Relaxed surfaces of La2O (P4/mmm)

Miller indices refer to the conventional cell with roughly a = 3.7 Å, c = 5.1 Å. A slab's termination, or an adsorbate's site, needn't be the most stable one. Unless it was free, the lattice is the bulk crystal's, which may come from another functional.

A (321) slab (44 La and 22 O atoms), relaxed in r2SCAN+rVV10:
66
Lattice="9.6347 0 0 2.9003 14.2372 0 0 0 26.5738" pbc="T T F"
La 6.583 4.48 8.05
La 7.92 11.678 8.094
La 6.168 0.561 8.383
La 7.655 7.725 8.477
O 5.479 6.51 8.699
O 6.821 13.611 8.725
O 7.29 2.488 8.809
La 2.72 1.457 9.044
La 4.171 8.532 9.101
La 3.475 4.973 9.474
La 4.835 12.086 9.483
O 1.467 3.379 9.84
O 2.926 10.497 9.842
La 9.722 5.463 10.234
La 11.035 12.498 10.201
La 9.018 1.935 10.345
La 10.538 9.013 10.427
O 6.94 0.43 10.73
O 8.416 7.618 10.695
La 5.652 2.742 11.119
La 7.096 9.86 11.14
La 6.256 6.244 11.278
La 7.654 13.392 11.283
O 4.181 4.721 11.76
O 5.581 11.89 11.755
La 2.133 3.246 12.343
La 2.832 6.832 12.337
La 3.557 10.376 12.362
La 4.245 13.934 12.422
O 9.669 1.79 12.755
O 11.122 8.919 12.831
La 7.575 0.368 13.297
La 8.314 3.932 13.287
La 9.052 7.497 13.276
La 9.764 11.051 13.287
O 8.406 13.183 13.742
O 6.958 6.075 13.819
La 4.161 1.033 14.237
La 4.86 4.619 14.231
La 5.647 8.168 14.152
La 6.336 11.726 14.212
O 2.811 3.144 14.814
O 4.312 10.212 14.819
La 0.737 1.621 15.296
La 2.239 8.71 15.291
La 2.797 12.242 15.434
La 1.341 5.122 15.455
O 9.688 7.435 15.843
O 8.211 0.247 15.878
La 8.989 13.089 16.147
La 7.609 5.93 16.229
La 6.906 2.402 16.34
La 8.492 9.604 16.372
O 5.525 4.485 16.734
O 6.967 11.605 16.732
La 3.518 2.892 17.1
La 5.058 10.016 17.091
La 4.273 6.408 17.53
La 5.722 13.57 17.473
O 9.337 5.377 17.764
O 3.072 8.491 17.849
O 1.513 1.355 17.875
La 8.973 0.14 18.097
La 10.459 7.304 18.191
La 10.044 3.385 18.524
La 11.607 10.424 18.48

A (103) slab (20 La and 10 O atoms), relaxed in r2SCAN+rVV10 with the first 15 atoms held:
30
Lattice="3.6537 0 0 0 12.0924 0 0 0 31.8412" pbc="T T F"
La 0 2.157 12.449
La 1.827 8.203 12.449
O 0 6.547 13.22
La 1.827 4.891 13.992
La 0 10.937 13.992
O 0 3.235 14.763
La 1.827 1.579 15.535
La 0 7.625 15.535
O 0 12.015 16.306
La 0 4.313 17.078
La 1.827 10.359 17.078
O 0 8.703 17.849
La 0 1.001 18.621
La 1.827 7.047 18.621
O 0 5.391 19.392
La 0 0.006 7.933
La 1.827 2.551 9.288
La 0 8.777 9.487
O 0 1.041 10.098
La 1.827 11.47 10.881
La 0 5.528 11.008
O 0 9.84 11.662
La 1.827 3.756 20.088
La 0 9.798 20.19
O 0 2.004 20.957
La 0 6.427 21.66
La 1.827 0.822 21.967
O 0 11.355 22.652
O 0 8.402 22.877
La 1.827 9.698 23.324

A (301) slab (40 La and 20 O atoms), relaxed in r2SCAN+rVV10:
60
Lattice="7.3075 0 0 0 15.7495 0 0 0 27.4869" pbc="T T F"
La 3.654 5.756 8.167
La 0 5.481 8.372
La 1.825 13.076 8.613
La 5.482 13.076 8.613
O 0 3.286 9.033
O 3.654 7.636 9.238
La 0 9.944 9.19
La 3.654 10.005 9.206
O 0 7.605 9.297
La 1.798 1.931 9.563
La 5.51 1.931 9.563
O 0 12.28 10.109
O 3.654 12.29 10.13
La 0 14.802 10.907
La 3.654 14.782 10.922
La 1.812 7.228 11.003
La 5.496 7.228 11.003
O 3.654 1.644 11.194
O 0 1.602 11.285
La 3.654 4.185 11.744
La 0 4.175 11.754
La 1.822 11.786 11.912
La 5.486 11.786 11.912
O 3.654 6.568 12.628
O 0 6.561 12.653
La 1.826 1.352 13.091
La 5.481 1.352 13.091
La 0 9.051 13.412
La 3.654 9.055 13.392
O 0 11.573 13.743
O 3.654 11.569 13.744
La 0 14.087 14.095
La 3.654 14.091 14.075
La 1.828 6.039 14.396
La 5.48 6.039 14.396
O 3.654 0.831 14.834
O 0 0.823 14.859
La 1.832 11.355 15.575
La 5.476 11.355 15.575
La 0 3.207 15.743
La 3.654 3.216 15.733
O 3.654 5.79 16.202
O 0 5.747 16.293
La 1.842 0.163 16.483
La 5.466 0.163 16.483
La 3.654 8.339 16.58
La 0 8.359 16.565
O 0 10.852 17.357
O 3.654 10.861 17.378
La 1.856 5.461 17.924
La 5.451 5.461 17.924
O 0 15.505 18.249
O 3.654 15.536 18.19
La 0 13.136 18.281
La 3.654 13.197 18.297
O 3.654 4.105 18.454
La 1.828 10.065 18.874
La 5.479 10.065 18.874
La 3.654 1.911 19.115
La 0 1.635 19.32

A (104) slab (20 La and 10 O atoms), relaxed in r2SCAN+rVV10 with the first 13 atoms held:
30
Lattice="3.6537 0 0 0 15.4814 0 0 0 28.8972" pbc="T T F"
La 1.827 4.251 12.038
O 0 2.527 12.641
La 0 10.267 12.641
La 1.827 0.802 13.243
La 0 6.818 13.846
O 0 14.559 13.846
La 1.827 12.834 14.449
La 0 3.369 15.051
O 0 11.11 15.051
La 1.827 9.385 15.654
O 0 7.66 16.256
La 0 15.401 16.256
La 1.827 5.936 16.859
La 1.827 14.103 8.256
O 0 12.456 8.815
O 0 15.346 8.919
La 1.827 11.01 9.711
O 0 9.201 10.203
La 0 1.736 10.285
La 1.827 7.536 10.514
O 0 6.231 11.414
La 0 13.767 11.359
La 0 11.904 17.351
O 0 4.22 17.462
La 1.827 2.509 18.072
La 0 8.474 18.525
O 0 0.782 18.698
La 1.827 14.702 19.387
La 0 5.016 19.729
La 0 1.639 20.96

A (201) slab (36 La and 18 O atoms), relaxed in r2SCAN+rVV10:
54
Lattice="3.6537 0 0 0 21.6942 0 0 0 31.121" pbc="T T F"
La 0 0.752 7.695
La 1.827 18.913 8.763
O 0 2.548 8.944
La 1.827 8.028 8.937
La 0 4.903 9.183
La 0 15.911 9.339
O 0 13.654 9.571
O 0 7.099 10.344
La 1.827 12.427 10.253
O 0 18.203 10.3
La 1.827 1.922 10.613
La 0 20.542 11.274
La 0 9.465 11.434
O 0 11.981 12.008
La 1.827 6.417 12.073
La 1.827 17.487 12.059
O 0 1.209 12.211
La 0 14.486 12.773
La 0 3.547 13.125
O 0 5.933 13.816
La 1.827 11.502 13.816
O 0 16.796 13.805
La 1.827 0.559 13.981
La 0 8.406 14.592
La 0 19.217 14.663
O 0 10.861 15.487
La 1.827 5.366 15.56
La 1.827 16.213 15.56
O 0 21.566 15.634
La 0 2.326 16.529
La 0 13.21 16.458
La 1.827 10.174 17.14
O 0 4.8 17.305
O 0 15.631 17.316
La 1.827 20.924 17.305
La 0 7.185 17.996
La 0 17.941 18.348
O 0 9.523 18.91
La 1.827 4.315 19.048
La 1.827 14.94 19.062
O 0 20.445 19.113
La 0 1.267 19.687
La 0 11.885 19.847
La 1.827 8.811 20.508
O 0 3.633 20.777
O 0 14.224 20.821
La 1.827 20 20.868
O 0 18.772 21.55
La 0 16.515 21.782
La 0 5.83 21.938
La 1.827 2.704 22.184
O 0 8.184 22.177
La 1.827 13.514 22.358
La 0 9.98 23.426

A (321) slab (22 La and 11 O atoms), relaxed in r2SCAN+rVV10 with the first 12 atoms held:
33
Lattice="7.2648 0 0 -1.9232 9.4407 0 0 0 26.0768" pbc="T T F"
O 5.384 6.654 11.299
La -0.043 4.908 11.796
La 3.59 4.908 11.796
O 1.795 3.161 12.293
La 0 1.414 12.79
La 3.632 1.414 12.79
O 3.547 9.108 13.287
La 1.752 7.361 13.784
La 5.384 7.361 13.784
O -0.043 5.615 14.281
La 1.795 3.868 14.778
La 5.427 3.868 14.778
La 5.074 8.978 7.603
La 3.7 0.026 7.951
O 3.371 7.538 8.233
La 1.642 5.847 8.556
La 5.305 5.896 8.975
O -0.026 4.273 9.304
La 5.556 2.425 9.67
La 1.852 2.555 9.913
O 3.643 0.759 10.199
La -0.222 8.493 10.656
La 3.481 8.359 10.8
O 3.589 2.067 15.355
La 5.492 0.346 15.74
La 1.786 0.323 15.857
O 5.338 8.012 16.289
La -0.013 6.347 16.599
La 3.649 6.38 17.008
O 1.88 4.721 17.338
O 5.619 1.961 17.452
La 3.55 2.826 17.658
La 0.112 3.206 17.995

A (104) slab (40 La and 20 O atoms), relaxed in r2SCAN+rVV10:
60
Lattice="7.3075 0 0 0 15.4814 0 0 0 27.692" pbc="T T F"
La 1.827 13.663 7.472
O 0.353 12.394 8.489
O 3.301 12.394 8.489
La 0.043 5.297 8.556
La 3.611 5.297 8.556
La 5.481 11.229 8.718
La 1.827 10.464 8.784
La 0.033 1.707 9.698
La 3.621 1.707 9.698
O 3.917 9.691 9.687
O 7.044 9.691 9.687
La 5.481 7.78 10.134
La 1.827 7.627 10.405
O 3.698 6.017 10.806
O 7.263 6.017 10.806
La 0.064 13.74 10.824
La 3.59 13.74 10.824
La 5.481 4.238 11.335
La 1.827 4.225 11.408
O 0.008 2.512 11.987
O 3.646 2.512 11.987
La 0.042 10.276 12.105
La 3.612 10.276 12.105
La 1.827 0.759 12.628
La 5.481 0.783 12.571
O 3.657 14.536 13.206
O 7.304 14.536 13.206
La 0.011 6.816 13.273
La 3.642 6.816 13.273
La 5.481 12.848 13.802
La 1.827 12.821 13.89
La 3.665 3.371 14.419
La 7.296 3.371 14.419
O 0.004 11.132 14.486
O 3.65 11.132 14.486
La 1.827 9.404 15.121
La 5.481 9.428 15.064
La 3.696 15.392 15.588
La 7.266 15.392 15.588
O 3.662 7.675 15.705
O 7.3 7.675 15.705
La 5.481 5.962 16.284
La 1.827 5.949 16.357
O 0.044 4.17 16.886
O 3.61 4.17 16.886
La 3.717 11.929 16.868
La 7.244 11.929 16.868
La 5.481 2.56 17.287
La 1.827 2.407 17.558
O 0.264 0.496 18.005
O 3.39 0.496 18.005
La 3.687 8.48 17.994
La 7.275 8.48 17.994
La 5.481 15.205 18.908
La 1.827 14.44 18.974
La 3.697 4.89 19.136
La 7.265 4.89 19.136
O 4.007 13.274 19.203
O 6.954 13.274 19.203
La 5.481 12.005 20.22

A (101) slab (20 La and 10 O atoms), relaxed in r2SCAN+rVV10:
30
Lattice="3.6537 0 0 0 12.5582 0 0 0 30.4974" pbc="T T F"
O 0 2.141 8.645
La 1.827 0.869 9.189
La 0 4.33 9.179
La 1.827 7.248 9.419
La 0 10.44 9.412
O 0 12.524 10.746
O 0 6.217 10.79
La 0 2.04 12.243
La 0 8.362 12.209
La 1.827 5.159 12.265
La 1.827 11.436 12.285
O 0 4.096 13.761
O 0 10.38 13.794
La 1.827 3.018 15.234
La 0 6.18 15.249
La 0 12.459 15.249
La 1.827 9.343 15.264
O 0 1.98 16.703
O 0 8.264 16.737
La 1.827 0.924 18.212
La 1.827 7.202 18.232
La 0 3.998 18.288
La 0 10.32 18.255
O 0 6.143 19.707
O 0 12.394 19.751
La 0 1.921 21.086
La 1.827 5.112 21.078
La 0 8.03 21.318
La 1.827 11.492 21.309
O 0 10.219 21.852

A (302) slab (20 La and 10 O atoms), relaxed in r2SCAN+rVV10 with the first 12 atoms held:
30
Lattice="3.6537 0 0 0 16.9734 0 0 0 27.1823" pbc="T T F"
La 1.827 6.127 11.667
La 0 3.036 12.217
O 0 11.523 12.217
La 1.827 16.918 12.767
O 0 5.341 13.316
La 0 13.827 13.316
La 1.827 10.736 13.866
La 0 7.645 14.416
O 0 16.132 14.416
La 1.827 4.554 14.965
La 0 1.463 15.515
O 0 9.95 15.515
La 0 5.251 8.637
O 0 2.991 8.659
La 1.827 1.814 9.399
O 0 13.368 9.803
La 0 15.612 9.901
O 0 6.934 10.169
La 1.827 12.206 10.543
O 0 0.842 10.966
La 0 9.14 11.026
La 1.827 15.416 16.056
La 0 12.365 16.392
O 0 3.778 16.621
La 1.827 9.52 17.129
La 0 5.953 17.749
O 0 14.538 17.721
La 1.827 3.07 18.162
La 0 16.585 18.999
La 1.827 13.567 19.084
